Relaxed structures: amorphous Sb24Ge23In15Te38

A learned potential made each cell by melting and quenching, and DFT then relaxed it at 0 K.

A cell of the glass, with its volume free (Ge22In15Sb23Te37), relaxed in r2SCAN+rVV10:
97
Lattice="14.5661 0 0 0 14.5661 0 0 0 14.5661" pbc="T T T"
Sb 7.148 9.793 0.088
Te 10.635 0.585 0.355
In 5.579 1.472 0.45
Ge 13.164 2.954 0.52
Ge 0.14 10.359 0.613
In 9.821 3.785 0.773
Te 0.583 4.743 1.021
Te 6.704 3.967 1.1
Te 7.009 13.62 1.136
Te 5.189 7.964 1.335
Te 9.517 6.944 1.636
Te 2.899 1.184 1.677
Ge 13.574 6.822 1.69
In 10.908 9.715 1.861
Te 3.488 11.647 2.002
Te 1.089 8.361 2.327
In 12.145 14.202 2.585
Te 13.149 11.573 2.696
Te 13.975 1.721 2.778
Ge 7.243 7.379 2.937
Te 3.881 4.407 3.264
Ge 11.78 6.292 3.518
Te 8.676 11.155 3.509
In 5.078 9.911 3.636
Te 7.443 1.524 3.672
Te 11.296 3.532 3.738
Ge 6.387 5.225 3.908
Sb 3.429 14.412 4.149
Sb 1.053 10.337 4.842
Sb 8.723 4.078 4.873
Te 14.402 5.902 4.944
Ge 7.476 9.182 4.854
In 4.937 2.186 4.979
Te 10.865 14.469 5.063
Sb 11.325 8.693 5.202
In 7.912 13.732 5.162
In 11.131 11.623 5.298
In 2.849 5.941 5.428
Te 1.146 0.597 5.704
Ge 13.938 8.379 5.695
Te 3.276 8.827 5.697
In 8.872 6.904 5.875
Sb 5.536 12.196 5.979
Te 5.777 6.316 6.411
Te 12.654 2.469 7.432
Ge 8.24 3.098 7.35
Ge 1.154 11.527 7.419
Sb 6.925 10.13 7.461
Sb 5.482 3.384 7.609
Ge 2.187 13.795 7.719
Te 8.399 0.467 7.81
Te 2.02 4.339 7.763
Ge 10.835 9.18 7.918
Te 9.404 11.475 7.895
Te 13.177 12.021 7.912
Ge 13.894 4.958 7.978
Ge 4.605 13.46 8.132
Te 14.547 8.023 8.224
Ge 5.937 0.907 8.655
Sb 10.496 3.942 8.707
Te 8.889 7.564 8.708
In 13.233 0.084 8.991
Sb 4.099 8.296 9.099
Ge 1.825 9.816 9.178
Ge 2.873 6.036 9.649
Ge 12.516 8.922 9.823
Te 1.34 0.486 9.878
In 11.569 6.451 10.158
Sb 4.439 11.855 10.297
Sb 7.223 4.822 10.588
Te 10.856 14.474 10.595
Sb 4.378 4.179 10.847
Te 13.919 4.662 10.881
Ge 6.438 0.757 11.054
In 11.299 11.287 11.072
Sb 10.715 2.802 11.346
Ge 1.068 6.605 11.287
Te 6.967 12.705 11.294
Sb 0.399 9.292 11.414
Ge 4.599 8.061 11.793
Sb 7.135 8.999 11.859
In 2.92 13.583 12.119
Sb 8.005 2.544 12.252
Sb 4.351 1.479 12.482
Te 13.89 12.05 12.608
Te 10.452 5.756 12.674
In 12.528 14.442 12.904
Sb 7.645 6.376 12.991
Te 2.881 9.656 13.096
Te 0.188 1.64 13.21
Sb 4.505 5.678 13.305
Ge 8.771 13.528 13.604
Sb 1.894 6.757 13.868
Te 9.946 11.116 13.878
Te 12.857 8.516 14.267
Sb 5.151 11.913 14.279
Sb 1.251 13.822 14.545

A cell of the glass, with its volume free (Ge24In15Sb25Te39), relaxed in r2SCAN+rVV10:
103
Lattice="14.8793 0 0 0 14.8793 0 0 0 14.8793" pbc="T T T"
Sb 6.288 8.73 0.178
Sb 4.622 3.519 0.319
Te 2.563 14.304 0.372
In 12.707 5.942 0.545
Te 10.121 14.822 0.51
Te 2.902 9.866 0.553
In 0.004 3.806 1.034
Te 6.865 12.46 1.182
Sb 8.783 9.728 1.336
Ge 8.418 5.671 1.365
Sb 13.885 13.039 1.446
In 0.364 10.538 1.534
Te 2.07 6.499 1.619
Te 9.592 3.406 1.707
Te 6.459 1.419 1.88
Te 10.38 7.328 1.966
Te 11.564 11.763 2.383
Ge 5.427 8.153 2.677
In 3.92 0.38 2.825
In 3.761 4.451 3.03
Sb 12.239 1.323 3.097
Te 1.522 2.193 3.052
Te 6.664 5.853 3.345
Ge 2.969 8.308 3.375
Te 13.729 5.012 3.596
Te 0.177 9.415 4.114
Te 0.195 13.409 4.053
Sb 6.278 10.224 4.181
In 7.258 13.214 4.318
Sb 10.39 14.387 4.441
Sb 12.303 10.034 4.509
Ge 14.429 1.122 4.589
Sb 11.19 3.565 4.56
Te 3.984 13.031 4.603
Te 5.049 2.415 4.741
Te 3.256 6.268 5.301
Te 8.869 1.683 5.469
Sb 8.524 8.718 5.491
In 0.64 5.283 5.782
Ge 13.489 12.046 5.824
Te 9.407 11.26 6.252
Sb 4.53 9.9 6.464
Sb 2.325 14.229 6.677
Ge 3.591 1.722 6.776
Sb 8.87 5.044 6.874
Sb 10.844 7.087 6.872
Te 12.004 14.011 6.882
Ge 6.737 14.31 7.003
Ge 14.401 1.202 7.18
Te 12.417 3.153 7.227
Ge 6.619 8.463 7.408
Te 14.456 7.233 7.505
Te 1.537 3.182 7.638
Sb 6.169 5.847 7.764
Te 14.826 11.276 7.882
In 10.155 1.34 8.084
Sb 5.645 11.995 8.11
Sb 5.789 1.803 8.273
Ge 3.497 13.307 8.919
Te 8.389 14.13 9.125
In 9.877 11.537 9.189
Sb 1.578 6.671 9.391
Sb 9.117 3.76 9.487
Ge 10.981 7.315 9.484
In 12.762 12.468 9.61
Te 7.368 9.651 9.682
In 4.018 4.512 9.875
Sb 3.22 8.979 9.889
Te 14.652 14.769 10.007
Ge 4.605 0.319 10.054
Sb 13.822 4.317 10.054
Ge 7.281 5.585 10.219
Ge 11.304 5.059 10.338
Ge 8.748 7.557 10.44
Sb 13.004 8.729 10.517
Te 10.967 0.808 11.148
Ge 2.561 12.632 11.142
Te 1.267 10.355 11.327
Te 2.702 1.67 11.356
In 13.524 2.011 11.702
Sb 14.645 6.579 11.679
Te 4.269 7.224 11.843
Te 4.947 11.882 12.09
Sb 6.304 14.584 12.11
Te 8.893 11.614 12.318
Te 7.929 2.423 12.447
Ge 1.178 14.412 12.353
Sb 6.144 4.598 12.587
Ge 9.143 7.52 12.833
Te 13.283 12.126 12.778
Te 10.904 5.522 12.945
Ge 12.309 9.66 13.014
In 10.837 13.556 12.962
In 4.335 1.132 13.712
Ge 2.007 7.038 13.695
Te 1.965 4.241 13.81
Ge 9.935 9.678 13.772
Ge 10.484 2.438 14.101
Ge 7.356 6.471 14.157
Te 13.442 1.721 14.512
Te 13.952 8.55 14.721
Ge 7.457 14.769 14.751
In 4.32 12.15 14.853

A cell of the glass, with its volume free (Ge22In15Sb23Te37), relaxed in r2SCAN+rVV10:
97
Lattice="14.5356 0 0 0 14.5356 0 0 0 14.5356" pbc="T T T"
Ge 1.228 3.491 0.306
Sb 5.403 8.848 0.318
Te 3.749 2.631 0.505
Ge 1.803 5.872 0.906
Te 10.448 7.962 1.09
Sb 13.539 2.324 1.383
Te 14.111 7.102 1.456
Te 3.216 10.638 1.644
Sb 7.631 11.068 1.592
Sb 10.748 13.652 1.924
Sb 3.999 0.14 2.137
Te 7.121 1.211 2.187
In 10.403 5.254 2.321
Te 13.666 11.104 2.348
Ge 1.595 13.356 2.269
Ge 5.276 7.931 2.828
Ge 8.264 13.397 2.94
In 1.154 8.96 3.019
Te 7.271 6.203 3.216
Te 3.123 6.503 3.249
Te 14.415 0.527 3.315
Sb 9.454 9.519 3.318
Ge 8.836 3.04 3.386
Sb 4.906 11.874 3.622
In 5.057 3.844 3.703
Te 11.024 1.606 3.955
Sb 11.42 11.64 3.964
Ge 12.278 4.913 4.413
Te 0.288 4.41 4.454
Sb 3.603 1.091 4.825
Ge 5.281 9.509 4.786
Sb 2.513 12.897 5.023
Te 11.787 7.592 5.154
Sb 8.042 13.024 5.545
Te 7.535 3.169 5.729
Te 1.139 9.305 5.898
Sb 7.722 9.639 5.866
Sb 7.32 6.668 6.05
In 6.201 0.599 6.175
Sb 10.572 14.464 6.24
Ge 11.227 4.274 6.62
Te 3.962 4.979 6.647
Ge 3.634 8.959 6.618
Ge 9.886 6.372 6.653
Sb 13.781 0.936 6.78
Te 14.063 12.66 7.002
In 0.99 4.461 7.238
In 13.241 7.967 7.618
Sb 9.962 2.257 7.834
Te 1.748 1.779 8.018
Te 3.508 13.058 7.969
Ge 3.969 7.095 8.259
Te 10.948 9.853 8.334
Ge 6.732 10.33 8.273
Ge 4.304 10.598 8.366
Te 12.96 5.046 8.454
Sb 5.224 3.228 8.577
Ge 9.746 7.55 8.852
Te 7.919 12.517 9.107
Sb 6.182 0.276 9.206
Sb 12.442 1.392 9.301
Te 7.38 4.909 9.269
Ge 0.96 13.004 9.257
Ge 11.317 13.48 9.339
Te 1.822 6.37 9.657
Ge 7.639 8.556 9.721
Ge 0.026 8.294 9.873
Ge 5.797 6.953 10.026
In 1.164 10.639 10.519
Sb 8.355 1.946 10.605
Sb 10.712 5.849 10.745
In 0.566 1.065 10.791
Te 3.952 9.767 10.782
Te 3.651 3.554 10.905
In 11.473 9.856 11.175
Te 12.845 12.355 11.247
Te 10.033 14.426 11.648
Sb 12.881 7.457 11.832
Te 2.733 13.943 11.946
Te 8.649 9.396 12.035
In 8.185 12.249 12.045
In 12.145 2.916 12.058
In 4.852 5.791 12.236
Te 0.519 3.883 12.338
In 4.818 1.203 12.54
Sb 7.15 2.676 13.084
Ge 9.529 6.334 13.34
Te 0.794 10.608 13.383
Te 2.788 7.308 13.477
Te 13.182 0.457 13.816
Te 6.271 13.249 13.836
Te 6.837 6.218 14.223
In 1.01 13.343 14.184
Ge 8.314 0.56 14.331
Te 10.368 3.886 14.295
In 12.755 9.54 14.463
Te 10.027 11.551 14.516

A cell of the glass, with its volume free (Ge24In15Sb25Te39), relaxed in r2SCAN+rVV10:
103
Lattice="14.7808 0 0 0 14.7808 0 0 0 14.7808" pbc="T T T"
Te 1.195 12.632 0.108
Te 11.098 13.678 0.511
In 11.969 2.947 0.977
Te 6.402 13.623 0.981
Ge 2.489 0.554 1.119
Sb 10.157 8.271 1.324
Te 8.366 10.681 1.445
Te 9.322 1.979 1.527
Te 12.507 10.005 1.544
Te 3.266 3.227 1.717
Te 7.378 6.445 1.652
In 4.042 11.592 1.756
Sb 11.799 5.642 1.867
Sb 14.106 1.38 2.145
Te 14.535 6.35 2.121
Ge 3.795 7.641 2.217
Te 1.747 9.502 2.283
In 7.265 3.679 2.443
In 9.591 13.818 3.006
Ge 1.173 2.937 3.415
Te 5.411 9.45 3.494
Ge 5.083 2.558 3.613
Ge 13.909 8.73 3.71
Te 3.349 13.706 3.726
Sb 14.195 12.795 3.919
Ge 9.747 8.692 3.985
Ge 10.242 11.228 4.191
Ge 0.925 5.25 4.274
Ge 11.231 5.112 4.4
Ge 3.094 6.481 4.369
Sb 7.596 7.033 4.422
Te 7.106 0.281 4.527
Ge 8.812 4.617 4.493
Te 11.52 0.292 4.762
Sb 1.754 11.201 4.881
Te 5.017 4.835 5.139
Te 11.701 7.54 5.378
Sb 5.447 12.91 5.449
Te 2.149 1.671 5.477
Te 12.598 11.085 5.515
Sb 12.926 3.388 5.587
In 14.728 14.665 6.09
Sb 4.585 9.84 6.219
Te 8.701 11.991 6.346
Te 0.627 8.912 6.365
Ge 2.971 7.729 6.504
Sb 14.403 5.64 6.592
Ge 10.012 14.475 6.817
Te 8.54 3.972 7.026
In 7.606 1.187 7.252
Te 6.95 8.513 7.365
Te 1.44 12.531 7.531
Sb 11.359 2.79 7.925
Sb 1.71 4.237 7.986
In 5.785 5.099 8.184
Te 5.041 2.276 8.378
Sb 10.306 10.884 8.439
In 4.639 13.389 8.361
Te 13.773 1.2 8.524
Sb 3.316 6.482 8.882
Sb 9.534 6.927 8.933
Te 11.534 13.438 8.921
Sb 12.993 8.942 9.041
Sb 2.466 0.482 9.154
In 13.934 11.726 9.248
Sb 11.97 5.289 9.379
Te 7.321 13.887 9.405
Te 4.136 10.753 9.506
Ge 6.46 9.595 9.741
Te 0.796 8.259 10.092
Ge 7.48 5.748 10.23
Sb 0.046 3.841 10.311
Ge 8.584 10.631 10.438
Te 9.141 2.447 10.513
In 6.476 1.493 10.71
Te 0.579 13.762 10.863
Ge 9.645 8.521 11.133
Te 2.277 2.368 11.448
Sb 5.93 7.592 11.466
Ge 12.027 8.886 11.525
In 4.304 4.721 11.686
Ge 0.239 6.156 11.737
In 10.747 0.127 11.945
Ge 11.244 5.044 11.958
Te 12.711 11.324 12.289
Te 4.447 13.267 12.277
Sb 8.607 4.578 12.405
Ge 2.11 12.114 12.409
Sb 2.228 9.248 12.538
Sb 8.204 12.187 12.533
Te 12.31 2.808 12.894
Sb 12.823 6.917 13.154
Sb 8.22 7.681 13.201
Te 5.808 2.216 13.358
Te 2.205 6.172 13.449
In 13.697 14.194 13.482
Ge 7.244 10.098 13.912
In 8.461 0.303 14.008
Ge 10.44 11.315 14.162
Ge 4.503 0.08 14.357
Te 0.597 1.828 14.413
Te 4.713 9.65 14.418
In 14.701 10.003 14.357

A cell of the glass, with its volume free (Ge22In15Sb23Te37), relaxed in r2SCAN+rVV10:
97
Lattice="14.4869 0 0 0 14.4869 0 0 0 14.4869" pbc="T T T"
Sb 13.858 4.044 0.438
Ge 1.334 5.84 0.482
In 7.105 8.524 0.454
Ge 2.733 13.124 0.715
Sb 1.569 2.25 0.763
Ge 8.918 12.561 0.771
Ge 3.279 8.848 0.906
Te 5.699 3.596 1.51
Te 6.738 11.257 1.63
Te 10.959 11.14 1.667
In 0.331 14.306 1.717
Te 8.772 0.38 2.043
Ge 4.752 7.054 2.033
Sb 11.088 7.157 2.085
In 5.844 0.769 2.21
Te 3.118 11.047 2.387
Sb 14.072 8.576 2.468
In 0.045 11.428 2.514
Ge 2.598 5.809 2.641
Sb 8.42 6.076 2.561
Ge 2.722 3.293 2.991
Te 12.364 0.867 3.157
Sb 12.446 4.849 3.17
In 8.251 9.367 3.642
Sb 9.785 3.917 4.034
In 11.231 12.816 3.974
Ge 6.702 12.873 4.145
Te 5.203 8.275 4.448
Te 1.919 14.022 4.422
Sb 1.378 7.451 4.508
Sb 11.434 8.604 4.582
Sb 4.115 1.525 4.664
Te 0.605 3.387 4.804
Ge 14.261 0.937 4.984
Ge 13.283 6.618 5.014
Te 6.511 3.539 5.056
Te 8.925 11.955 5.362
Te 13.437 11.73 5.458
Ge 5.546 11.428 5.901
In 5.286 5.943 6.061
Sb 9.283 7.611 6.198
Te 2.994 10.918 6.341
Te 10.755 1.457 6.433
Te 5.708 14.075 6.713
Sb 9.937 4.878 6.805
In 2.565 2.842 6.967
Te 12.763 5.086 7.184
Sb 13.122 0.133 7.263
Te 2.737 5.708 7.293
In 7.137 2.784 7.793
Te 0.112 8.716 7.816
Ge 3.012 13.269 7.756
Te 6.917 10.147 7.854
Ge 12.828 10.749 8.104
Te 6.863 5.76 8.426
Te 10.406 9.085 8.402
In 4.155 9.249 8.619
Te 0.198 2.101 8.667
Te 4.561 2.082 8.938
Te 9.871 12.999 8.893
Sb 9.495 1.39 9.041
In 12.305 7.113 9.141
Te 0.456 12.498 9.201
Ge 7.107 12.412 9.388
Ge 4.535 4.807 9.684
Te 4.167 12.219 10.098
In 1.636 8.299 10.273
Ge 0.74 0.305 10.663
Te 10.054 5.566 10.701
Ge 1.93 10.998 10.885
Sb 8.357 7.847 10.954
Te 1.93 3.952 11.099
Te 11.643 2.504 11.192
Ge 11.067 12.816 11.291
Te 13.777 7.137 11.527
Ge 12.814 0.146 11.55
In 3.54 0.548 11.648
Te 6.416 3.836 11.593
Sb 4.009 7.178 11.562
Sb 12.256 10.427 11.658
Te 7.552 11.112 11.736
In 13.792 4.207 12.071
Te 7.981 0.8 12.225
Ge 9.05 13.009 12.754
Sb 6.792 6.323 12.959
Te 1.302 12.444 13
Sb 9.968 9.013 13.059
Ge 2.96 5.277 13.168
Te 4.544 9.543 13.156
Sb 11.114 6.331 13.474
Sb 4.382 3.046 13.573
In 10.163 2.031 14.106
Ge 13.358 11.449 14.122
Te 12.541 14.113 14.139
Te 5.037 13.932 14.225
Sb 0.815 8.388 14.425
Sb 8.827 4.855 14.454

A cell of the glass, with its volume free (Ge24In15Sb25Te39), relaxed in r2SCAN+rVV10:
103
Lattice="14.7909 0 0 0 14.7909 0 0 0 14.7909" pbc="T T T"
In 5.621 0.478 0.519
Te 0.979 6.148 0.567
In 3.543 11.396 0.581
Te 11.536 0.158 0.676
Ge 5.541 6.685 0.658
Sb 8.224 6.693 0.685
Ge 0.266 14.267 1.123
Ge 3.825 2.384 1.197
In 11.307 12.22 1.545
In 14.758 3.65 1.598
Ge 4.43 4.737 1.845
Ge 9.387 3.045 1.905
Te 12.194 4.882 1.941
Ge 8.859 8.931 2.008
Te 13.906 11.159 2.035
Te 2.616 9.274 2.268
Sb 13.409 7.473 2.378
Te 4.565 13.282 2.421
Ge 5.074 8.226 2.563
Sb 6.682 10.384 2.566
Te 7.498 1.291 2.729
Ge 8.291 5.091 2.821
Ge 2.134 14.246 2.835
Ge 10.344 0.76 3.13
Ge 3.004 1.675 3.416
Sb 2.42 5.861 3.359
Te 13.59 0.626 3.543
Sb 10.892 8.223 3.834
Sb 6.007 4.431 4.008
Te 10.233 12.853 4.094
Sb 1.198 3.423 4.168
Ge 14.772 6.794 4.715
Ge 12.959 12.896 4.682
Sb 4.774 6.96 4.929
Sb 11.391 3.845 4.954
In 2.786 10.257 4.975
Te 1.502 12.83 4.961
Sb 9.428 5.989 5.067
Sb 4.845 1.602 5.291
Te 6.711 12.818 5.633
Sb 7.398 8.735 5.824
Ge 13.037 5.567 6.091
Te 0.38 9.022 6.139
Te 8.748 1.424 6.248
In 14.28 1.589 6.185
Sb 11.945 9.625 6.292
Sb 3.852 14.01 6.638
Sb 5.298 10.561 6.716
In 7.449 4.277 6.969
Ge 3.324 2.89 7.145
Sb 1.912 5.182 7.068
Te 12.524 14.145 7.139
Te 9.312 10.548 7.172
Ge 11.804 7.192 7.539
Sb 10.937 2.418 7.779
Ge 7.839 14.133 7.761
Te 1.782 0.856 7.853
Sb 14.175 3.96 7.882
Te 7.093 7.296 8.259
Te 5.562 0.41 8.799
Sb 5.312 3.241 8.907
Te 2.054 12.12 8.944
Ge 9.733 6.971 9.018
Sb 2.798 8.989 8.954
In 14.176 13.023 9.162
Te 9.527 4.342 9.426
Ge 9.912 14.354 9.441
Te 3.08 6.059 9.588
Te 13.504 6.649 9.59
Te 12.733 10.614 9.586
Te 5.987 11.712 9.713
In 8.312 9.952 9.898
In 0.21 9.037 10.09
Ge 13.364 2.188 10.4
Te 8.203 1.199 10.763
Te 1.245 2.597 10.819
Sb 4.503 9.627 11.25
Te 9.608 12.326 11.264
Ge 1.506 5.035 11.555
Sb 10.704 7.622 11.6
In 3.178 12.214 11.608
Te 13.858 14.418 11.609
Te 6.575 6.184 11.675
Ge 6.868 13.796 11.809
In 5.601 2.789 11.951
In 12.302 12.032 12.16
In 10.359 4.814 12.328
Sb 8.091 8.445 12.384
Te 4.351 14.764 12.466
Te 12.775 3.378 12.77
Sb 14.226 6.305 12.895
Te 0.92 8.875 12.86
Ge 4.492 7.113 13.147
Ge 9.771 0.874 13.333
Te 3.464 4.579 13.251
Te 1.457 12.491 13.903
Te 8.53 3.263 14.063
In 13.653 10.453 14.07
Te 7.925 13.894 14.316
Te 11.693 8.254 14.452
Te 6.02 10.436 14.53
Te 1.46 1.803 14.749
Sb 9.817 10.359 14.741
